Relaxed structures: I4/mmm CaO2(001) on P-4m2 InGaAs2(100) [zincblende (110)]

9 cells of CaO2(001) on 4 of InGaAs2(100), with [130] along [021]; the film is strained by +3.6% and −2.0% in the plane and −0.7% along its normal. The learned potential PET-MAD placed the film on the substrate, for up to three pairs of terminations. DFT then relaxed up to 6 Å on each side of the interface, with the rest of the substrate held and the rest of the film rigid, and the same atoms of each slab alone.

The interface (48 As, 54 Ca, 24 Ga, 24 In and 108 O atoms), relaxed in r2SCAN+rVV10:
258
Lattice="8.2574 5.929 0 -8.2574 5.929 0 0 0 57.6" pbc="T T F"
As -0.004 1.472 7.045
As -4.132 7.401 7.045
As -0.004 7.401 7.045
As 4.125 7.401 7.045
Ga -2.068 2.571 7.814
Ga 2.061 2.571 7.814
Ga -2.068 8.5 7.814
Ga 2.061 8.5 7.814
In 0.001 0.029 9.28
In -4.128 5.958 9.28
In 0.001 5.958 9.28
In 4.13 5.958 9.28
As -2.065 4.346 9.475
As 2.063 4.346 9.475
As -2.065 10.274 9.475
As 2.063 10.274 9.475
As 0.002 1.565 11.451
Ga -2.063 2.944 11.516
Ga 2.066 2.944 11.516
As -4.127 7.494 11.451
As 0.002 7.494 11.451
As 4.131 7.494 11.451
Ga -2.063 8.873 11.516
Ga 2.066 8.873 11.516
In 0 0 13.552
As -2.064 4.327 13.552
As 2.064 4.327 13.552
In -4.129 5.929 13.552
In 0 5.929 13.552
In 4.129 5.929 13.552
As -2.064 10.256 13.552
As 2.064 10.256 13.552
As 0 1.602 15.616
Ga -2.064 2.965 15.616
Ga 2.064 2.965 15.616
As -4.129 7.531 15.616
As 0 7.531 15.616
As 4.129 7.531 15.616
Ga -2.064 8.893 15.616
Ga 2.064 8.893 15.616
In 0 0 17.681
As -2.064 4.327 17.681
As 2.064 4.327 17.681
In -4.129 5.929 17.681
In 0 5.929 17.681
In 4.129 5.929 17.681
As -2.064 10.256 17.681
As 2.064 10.256 17.681
As 0 1.602 19.745
Ga -2.064 2.965 19.745
Ga 2.064 2.965 19.745
As -4.129 7.531 19.745
As 0 7.531 19.745
As 4.129 7.531 19.745
Ga -2.064 8.893 19.745
Ga 2.064 8.893 19.745
In 0 0 21.809
As -2.064 4.327 21.809
As 2.064 4.327 21.809
In -4.129 5.929 21.809
In 0 5.929 21.809
In 4.129 5.929 21.809
As -2.064 10.256 21.809
As 2.064 10.256 21.809
As 0 1.602 23.874
Ga -2.064 2.965 23.874
Ga 2.064 2.965 23.874
As -4.129 7.531 23.874
As 0 7.531 23.874
As 4.129 7.531 23.874
Ga -2.064 8.893 23.874
Ga 2.064 8.893 23.874
As -2.069 4.335 25.916
As 2.09 4.343 25.919
In 0.003 5.922 25.943
As -2.069 10.252 25.934
As 2.057 10.272 25.907
In -0.005 0.014 25.956
In -4.133 5.952 25.969
In 4.147 5.953 25.961
As 0.015 1.645 28.014
Ga -2.07 3.016 27.998
Ga 2.075 2.97 27.962
As -0.002 7.552 28.01
As 4.11 7.586 28.011
Ga -2.076 8.864 27.983
Ga 2.051 8.964 27.989
As -4.14 7.505 28.117
In -4.138 5.483 29.784
In -0.199 5.707 29.818
In -7.97 5.795 29.887
As -1.979 10.401 29.882
As 2.024 4.397 30.001
In 4.147 5.902 29.999
As -2.076 4.036 30.212
As 2.068 9.927 30.207
O 1.967 3.487 31.469
O -2 9.703 31.47
O 0.156 0.696 31.886
O 4.766 6.289 32.038
O -0.259 5.121 32.522
O -4.713 4.302 32.647
O -2.963 6.888 32.553
O 1.724 7.563 32.564
O -1.989 2.597 32.777
Ca 0.345 2.616 33.14
O -7.373 6.09 33.071
O 4.371 5.483 33.226
Ca 6.783 5.632 33.19
Ca 2.104 5.072 33.326
Ca -3.256 9.078 33.322
Ca -2.42 4.697 33.397
Ca -0.522 7.234 33.543
Ca 4.09 7.909 33.467
Ca 1.355 9.689 33.467
Ca -5.111 6.574 33.574
O 2.7 2.853 33.925
O -0.893 9.45 33.941
O -0.112 4.835 33.998
O -1.825 1.849 34.062
O -4.639 4.259 34.146
O -2.821 6.892 34.055
O 1.8 7.387 34.054
O 0.338 2.676 35.822
O -2.372 4.669 35.839
O 2.295 5.346 35.831
O 6.81 5.944 35.821
O -0.533 7.26 35.846
O 4.034 7.936 35.839
O -3.301 9.319 35.826
O 1.337 10.011 35.844
O -5.25 6.616 35.85
Ca 2.652 2.949 36.209
Ca -0.983 9.532 36.237
Ca -1.894 2.225 36.434
Ca -4.651 4.199 36.604
Ca -0.071 4.845 36.638
Ca 1.764 7.485 36.615
Ca -2.825 6.86 36.686
Ca 4.535 5.477 36.813
Ca -7.426 6.181 36.825
O 0.396 2.456 37.305
O -2.357 4.432 37.305
O 2.23 5.091 37.305
O 6.818 5.75 37.305
O -5.109 6.409 37.305
O -0.522 7.067 37.305
O 4.065 7.726 37.305
O -3.275 9.044 37.305
O 1.313 9.703 37.305
O -1.898 2.127 39.097
O 2.689 2.785 39.097
O -4.651 4.103 39.097
O -0.063 4.762 39.097
O 4.524 5.421 39.097
O -7.403 6.079 39.097
O -2.816 6.738 39.097
O 1.772 7.397 39.097
O -0.981 9.373 39.097
Ca 0.396 2.457 39.848
Ca -2.357 4.433 39.848
Ca 2.231 5.092 39.848
Ca 6.818 5.751 39.848
Ca -5.109 6.409 39.848
Ca -0.522 7.068 39.848
Ca 4.066 7.727 39.848
Ca -3.274 9.044 39.848
Ca 1.313 9.703 39.848
O -1.898 2.127 40.599
O 2.689 2.785 40.599
O -4.651 4.103 40.599
O -0.063 4.762 40.599
O 4.524 5.42 40.599
O -7.403 6.079 40.599
O -2.816 6.738 40.599
O 1.772 7.397 40.599
O -0.981 9.373 40.599
O 0.395 2.456 42.391
O -2.357 4.433 42.391
O 2.23 5.091 42.391
O 6.818 5.75 42.391
O -5.11 6.409 42.391
O -0.522 7.068 42.391
O 4.065 7.726 42.391
O -3.275 9.044 42.391
O 1.313 9.703 42.391
Ca -1.898 2.127 43.142
Ca 2.689 2.786 43.142
Ca -4.65 4.104 43.142
Ca -0.063 4.763 43.142
Ca 4.524 5.421 43.142
Ca -7.403 6.08 43.142
Ca -2.815 6.739 43.142
Ca 1.772 7.398 43.142
Ca -0.981 9.374 43.142
O 0.396 2.456 43.893
O -2.357 4.432 43.893
O 2.23 5.091 43.893
O 6.818 5.75 43.893
O -5.109 6.409 43.893
O -0.522 7.067 43.893
O 4.065 7.726 43.893
O -3.275 9.044 43.893
O 1.313 9.703 43.893
O -1.898 2.127 45.685
O 2.689 2.785 45.685
O -4.651 4.103 45.685
O -0.063 4.762 45.685
O 4.524 5.421 45.685
O -7.403 6.079 45.685
O -2.816 6.738 45.685
O 1.772 7.397 45.685
O -0.981 9.373 45.685
Ca 0.386 2.46 46.42
Ca -2.367 4.436 46.42
Ca 2.221 5.095 46.42
Ca 6.808 5.754 46.42
Ca -5.119 6.412 46.42
Ca -0.532 7.071 46.42
Ca 4.056 7.73 46.42
Ca -3.284 9.048 46.42
Ca 1.303 9.706 46.42
O -1.914 2.133 47.179
O 2.674 2.792 47.179
O -4.666 4.109 47.179
O -0.079 4.768 47.179
O 4.509 5.427 47.179
O -7.419 6.086 47.179
O -2.831 6.745 47.179
O 1.756 7.403 47.179
O -0.996 9.38 47.179
O 0.394 2.459 49.002
O -2.359 4.436 49.002
O 2.229 5.094 49.002
O 6.816 5.753 49.002
O -5.111 6.412 49.002
O -0.524 7.071 49.002
O 4.064 7.729 49.002
O -3.276 9.047 49.002
O 1.311 9.706 49.002
Ca -1.902 2.127 49.686
Ca 2.686 2.785 49.686
Ca -4.654 4.103 49.686
Ca -0.067 4.762 49.686
Ca 4.521 5.42 49.686
Ca -7.407 6.079 49.686
Ca -2.819 6.738 49.686
Ca 1.768 7.397 49.686
Ca -0.984 9.373 49.686
O 0.391 2.449 50.51
O -2.361 4.426 50.51
O 2.226 5.084 50.51
O 6.814 5.743 50.51
O -5.114 6.402 50.51
O -0.526 7.061 50.51
O 4.061 7.72 50.51
O -3.279 9.037 50.51
O 1.308 9.696 50.51

The strained slab of I4/mmm CaO2(001) alone (54 Ca and 108 O atoms), relaxed in r2SCAN+rVV10:
162
Lattice="8.2574 5.929 0 -8.2574 5.929 0 0 0 32" pbc="T T F"
O -1.849 2.317 7.028
O 2.68 3.018 7.031
O -4.6 4.295 7.03
O -0.073 4.993 7.032
O 4.456 5.715 7.036
O -7.353 6.271 7.029
O -2.825 6.972 7.032
O 1.704 7.691 7.037
O -1.048 9.67 7.036
Ca 0.391 2.62 7.842
Ca -2.361 4.596 7.843
Ca 2.225 5.244 7.849
Ca 6.773 5.95 7.827
Ca -5.113 6.572 7.843
Ca 4.02 7.926 7.829
Ca -3.28 9.197 7.85
Ca 1.267 9.902 7.829
Ca -0.528 7.22 7.85
O -1.983 2.314 8.526
O 2.68 2.908 8.53
O -4.737 4.289 8.526
O -0.071 4.885 8.531
O 4.534 5.516 8.524
O -7.49 6.265 8.526
O -2.825 6.859 8.531
O 1.782 7.491 8.524
O -0.971 9.466 8.523
O 0.372 2.816 10.33
O -2.38 4.795 10.33
O 2.202 5.453 10.33
O 6.819 6.088 10.326
O -5.133 6.771 10.33
O -0.55 7.431 10.33
O 4.068 8.066 10.326
O -3.303 9.405 10.33
O 1.314 10.042 10.326
Ca -4.649 4.32 11.05
Ca 4.507 5.658 11.035
Ca -7.402 6.297 11.049
Ca 1.755 7.635 11.037
Ca -0.997 9.611 11.037
Ca -1.897 2.343 11.053
Ca 2.676 3.015 11.055
Ca -0.077 4.992 11.053
Ca -2.829 6.969 11.053
O 0.393 2.557 11.796
O -2.36 4.534 11.796
O 2.228 5.192 11.796
O 6.815 5.851 11.796
O -5.112 6.51 11.796
O -0.525 7.169 11.796
O 4.062 7.827 11.796
O -3.277 9.145 11.796
O 1.31 9.804 11.796
O -1.901 2.228 13.588
O 2.686 2.887 13.588
O -4.654 4.204 13.588
O -0.066 4.863 13.588
O 4.521 5.522 13.588
O -7.406 6.181 13.588
O -2.819 6.84 13.588
O 1.769 7.498 13.588
O -0.984 9.475 13.588
Ca 0.393 2.558 14.339
Ca -2.36 4.534 14.339
Ca 2.228 5.193 14.339
Ca 6.815 5.852 14.339
Ca -5.112 6.511 14.339
Ca -0.525 7.169 14.339
Ca 4.063 7.828 14.339
Ca -3.277 9.146 14.339
Ca 1.31 9.805 14.339
O -1.901 2.228 15.09
O 2.686 2.887 15.09
O -4.654 4.204 15.09
O -0.066 4.863 15.09
O 4.521 5.522 15.09
O -7.406 6.181 15.09
O -2.819 6.839 15.09
O 1.769 7.498 15.09
O -0.984 9.474 15.09
O 0.392 2.558 16.882
O -2.36 4.534 16.882
O 2.227 5.193 16.882
O 6.815 5.851 16.882
O -5.113 6.51 16.882
O -0.525 7.169 16.882
O 4.062 7.828 16.882
O -3.278 9.145 16.882
O 1.31 9.804 16.882
Ca -1.901 2.229 17.633
Ca 2.687 2.887 17.633
Ca -4.653 4.205 17.633
Ca -0.066 4.864 17.633
Ca 4.521 5.522 17.633
Ca -7.406 6.181 17.633
Ca -2.818 6.84 17.633
Ca 1.769 7.499 17.633
Ca -0.983 9.475 17.633
O 0.393 2.557 18.384
O -2.36 4.534 18.384
O 2.228 5.192 18.384
O 6.815 5.851 18.384
O -5.112 6.51 18.384
O -0.525 7.169 18.384
O 4.062 7.827 18.384
O -3.277 9.145 18.384
O 1.31 9.804 18.384
O -1.901 2.228 20.176
O 2.686 2.887 20.176
O -4.654 4.204 20.176
O -0.066 4.863 20.176
O 4.521 5.522 20.176
O -7.406 6.181 20.176
O -2.819 6.84 20.176
O 1.769 7.498 20.176
O -0.984 9.475 20.176
Ca 0.383 2.561 20.911
Ca -2.37 4.537 20.911
Ca 2.218 5.196 20.911
Ca 6.805 5.855 20.911
Ca -5.122 6.514 20.911
Ca -0.535 7.173 20.911
Ca 4.053 7.831 20.911
Ca -3.287 9.149 20.911
Ca 1.3 9.808 20.911
O -1.917 2.234 21.67
O 2.671 2.893 21.67
O -4.669 4.211 21.67
O -0.082 4.869 21.67
O 4.506 5.528 21.67
O -7.422 6.187 21.67
O -2.834 6.846 21.67
O 1.753 7.505 21.67
O -0.999 9.481 21.67
O 0.391 2.561 23.493
O -2.362 4.537 23.493
O 2.226 5.196 23.493
O 6.813 5.854 23.493
O -5.114 6.513 23.493
O -0.527 7.172 23.493
O 4.061 7.831 23.493
O -3.279 9.148 23.493
O 1.308 9.807 23.493
Ca -1.905 2.228 24.177
Ca 2.683 2.886 24.177
Ca -4.657 4.204 24.177
Ca -0.07 4.863 24.177
Ca 4.518 5.522 24.177
Ca -7.41 6.18 24.177
Ca -2.822 6.839 24.177
Ca 1.765 7.498 24.177
Ca -0.987 9.474 24.177
O 0.388 2.551 25.001
O -2.364 4.527 25.001
O 2.223 5.186 25.001
O 6.811 5.845 25.001
O -5.117 6.503 25.001
O -0.529 7.162 25.001
O 4.058 7.821 25.001
O -3.282 9.138 25.001
O 1.306 9.797 25.001

The interface (48 As, 54 Ca, 24 Ga, 24 In and 108 O atoms), relaxed in r2SCAN+rVV10:
258
Lattice="8.2574 5.929 0 -8.2574 5.929 0 0 0 57.6" pbc="T T F"
As -2.07 4.101 7.057
As 2.058 4.101 7.057
As -2.07 10.031 7.057
As 2.058 10.031 7.057
In -4.135 5.509 7.696
In -0.006 5.509 7.696
In 4.123 5.509 7.696
In -0.006 11.438 7.696
As 0 1.605 9.304
Ga -2.063 2.978 9.257
Ga 2.066 2.978 9.257
As -4.128 7.534 9.304
As 0 7.534 9.304
As 4.129 7.534 9.304
Ga -2.063 8.907 9.257
Ga 2.066 8.907 9.257
As -2.064 4.307 11.373
As 2.065 4.307 11.373
In -4.128 5.923 11.396
In 0.001 5.923 11.396
In 4.13 5.923 11.396
As -2.064 10.236 11.373
As 2.065 10.236 11.373
In 0.001 11.852 11.396
As 0 1.602 13.445
Ga -2.064 2.965 13.445
Ga 2.064 2.965 13.445
As -4.129 7.531 13.445
As 0 7.531 13.445
As 4.129 7.531 13.445
Ga -2.064 8.893 13.445
Ga 2.064 8.893 13.445
In 0 0 15.509
As -2.064 4.327 15.509
As 2.064 4.327 15.509
In -4.129 5.929 15.509
In 0 5.929 15.509
In 4.129 5.929 15.509
As -2.064 10.256 15.509
As 2.064 10.256 15.509
As 0 1.602 17.574
Ga -2.064 2.965 17.574
Ga 2.064 2.965 17.574
As -4.129 7.531 17.574
As 0 7.531 17.574
As 4.129 7.531 17.574
Ga -2.064 8.893 17.574
Ga 2.064 8.893 17.574
In 0 0 19.638
As -2.064 4.327 19.638
As 2.064 4.327 19.638
In -4.129 5.929 19.638
In 0 5.929 19.638
In 4.129 5.929 19.638
As -2.064 10.256 19.638
As 2.064 10.256 19.638
As 0 1.602 21.703
Ga -2.064 2.965 21.703
Ga 2.064 2.965 21.703
As -4.129 7.531 21.703
As 0 7.531 21.703
As 4.129 7.531 21.703
Ga -2.064 8.893 21.703
Ga 2.064 8.893 21.703
In 0 0 23.767
As -2.064 4.327 23.767
As 2.064 4.327 23.767
In -4.129 5.929 23.767
In 0 5.929 23.767
In 4.129 5.929 23.767
As -2.064 10.256 23.767
As 2.064 10.256 23.767
Ga -2.057 2.935 25.794
Ga 2.054 2.943 25.798
As -4.106 7.556 25.82
Ga 2.064 8.85 25.774
As -0.001 1.559 25.873
As -0.011 7.503 25.88
As 4.135 7.491 25.867
Ga -2.045 8.928 25.866
As 2.054 10.337 27.744
As -2.059 4.322 27.848
As 2.093 4.337 27.841
In -4.107 5.929 27.861
In -0.044 0.042 28.046
In 0.017 5.905 27.994
In 4.152 5.969 28.035
As -2.07 10.242 28
Ga -2.076 2.574 29.539
Ga 2.31 8.672 29.45
Ga 1.9 2.65 29.579
As -4.189 7.486 29.987
As 0.151 7.632 30.027
Ga -2.034 8.745 30.031
As -0.062 1.458 30.276
As 4.151 7.385 30.276
O -4.172 6.559 31.424
O 0.379 7.02 31.605
O -2.29 9.155 31.889
O -0.617 4.096 32.518
O 3.182 9.117 32.496
O 3.786 4.955 32.577
O 6.047 7.302 32.621
O 0.496 11.105 32.557
O 2.021 2.251 32.656
Ca -5.464 5.543 33.141
O -1.551 8.621 33.076
Ca 6.161 5.035 33.342
Ca -3.865 8.085 33.342
Ca -0.954 6.2 33.399
Ca 0.84 8.84 33.37
Ca -0.045 1.556 33.467
Ca -2.817 3.609 33.501
Ca 1.688 4.382 33.516
Ca 3.465 6.994 33.528
O -3.225 5.851 33.875
O 2.228 1.686 34.034
O -0.549 3.819 33.994
O 4 4.416 33.966
O 1.281 6.604 34.027
O 3.044 9.323 33.985
O 0.144 11.072 34.01
O 5.731 7.22 34.081
O -0.128 1.485 35.835
O -2.873 3.461 35.838
O 1.678 4.093 35.839
O 6.311 4.73 35.827
O -5.649 5.443 35.816
O -1.051 6.203 35.813
O 3.631 6.754 35.839
O -3.729 8.172 35.809
O 0.691 8.799 35.819
Ca -3.334 5.884 36.188
Ca 1.267 6.58 36.315
Ca 0.351 11.144 36.442
Ca 2.187 1.932 36.572
Ca 4.015 4.58 36.553
Ca 5.873 7.232 36.592
Ca -0.578 3.995 36.678
Ca 3.1 9.247 36.718
Ca -1.504 8.555 36.808
O -0.108 1.741 37.294
O -2.861 3.718 37.294
O 1.727 4.376 37.294
O 6.314 5.035 37.294
O -5.613 5.694 37.294
O -1.026 6.353 37.294
O 3.562 7.011 37.294
O -3.778 8.329 37.294
O 0.809 8.988 37.294
O 2.185 2.071 39.086
O -0.567 4.047 39.086
O 4.02 4.706 39.086
O -3.32 6.024 39.086
O 1.268 6.682 39.086
O 5.855 7.341 39.086
O -1.485 8.659 39.086
O 3.103 9.317 39.086
O 0.35 11.294 39.086
Ca -0.108 1.742 39.837
Ca -2.861 3.718 39.837
Ca 1.727 4.377 39.837
Ca 6.314 5.036 39.837
Ca -5.613 5.695 39.837
Ca -1.026 6.354 39.837
Ca 3.562 7.012 39.837
Ca -3.778 8.33 39.837
Ca 0.809 8.989 39.837
O 2.185 2.071 40.588
O -0.567 4.047 40.588
O 4.02 4.706 40.588
O -3.32 6.023 40.588
O 1.268 6.682 40.588
O 5.855 7.341 40.588
O -1.484 8.658 40.588
O 3.103 9.317 40.588
O 0.35 11.294 40.588
O -0.109 1.742 42.38
O -2.861 3.718 42.38
O 1.726 4.377 42.38
O 6.314 5.035 42.38
O -5.613 5.694 42.38
O -1.026 6.353 42.38
O 3.562 7.012 42.38
O -3.778 8.329 42.38
O 0.809 8.988 42.38
Ca 2.186 2.071 43.131
Ca -0.567 4.048 43.131
Ca 4.021 4.707 43.131
Ca -3.319 6.024 43.131
Ca 1.268 6.683 43.131
Ca 5.856 7.342 43.131
Ca -1.484 8.659 43.131
Ca 3.103 9.318 43.131
Ca 0.351 11.294 43.131
O -0.108 1.741 43.882
O -2.861 3.718 43.882
O 1.727 4.376 43.882
O 6.314 5.035 43.882
O -5.613 5.694 43.882
O -1.026 6.353 43.882
O 3.562 7.011 43.882
O -3.778 8.329 43.882
O 0.809 8.988 43.882
O 2.185 2.071 45.674
O -0.567 4.047 45.674
O 4.02 4.706 45.674
O -3.32 6.024 45.674
O 1.268 6.682 45.674
O 5.855 7.341 45.674
O -1.485 8.659 45.674
O 3.103 9.317 45.674
O 0.35 11.294 45.674
Ca -0.118 1.745 46.409
Ca -2.871 3.721 46.409
Ca 1.717 4.38 46.409
Ca 6.304 5.039 46.409
Ca -5.623 5.698 46.409
Ca -1.036 6.357 46.409
Ca 3.552 7.015 46.409
Ca -3.788 8.333 46.409
Ca 0.799 8.992 46.409
O 2.17 2.077 47.168
O -0.583 4.053 47.168
O 4.005 4.712 47.168
O -3.335 6.03 47.168
O 1.252 6.689 47.168
O 5.84 7.347 47.168
O -1.5 8.665 47.168
O 3.087 9.324 47.168
O 0.335 11.3 47.168
O -0.11 1.744 48.991
O -2.862 3.721 48.991
O 1.725 4.38 48.991
O 6.312 5.038 48.991
O -5.615 5.697 48.991
O -1.027 6.356 48.991
O 3.56 7.015 48.991
O -3.78 8.332 48.991
O 0.808 8.991 48.991
Ca 2.182 2.071 49.675
Ca -0.571 4.047 49.675
Ca 4.017 4.706 49.675
Ca -3.323 6.023 49.675
Ca 1.264 6.682 49.675
Ca 5.852 7.341 49.675
Ca -1.488 8.658 49.675
Ca 3.099 9.317 49.675
Ca 0.347 11.293 49.675
O -0.113 1.735 50.498
O -2.865 3.711 50.498
O 1.722 4.37 50.498
O 6.31 5.029 50.498
O -5.618 5.687 50.498
O -1.03 6.346 50.498
O 3.557 7.005 50.498
O -3.783 8.322 50.498
O 0.805 8.981 50.498
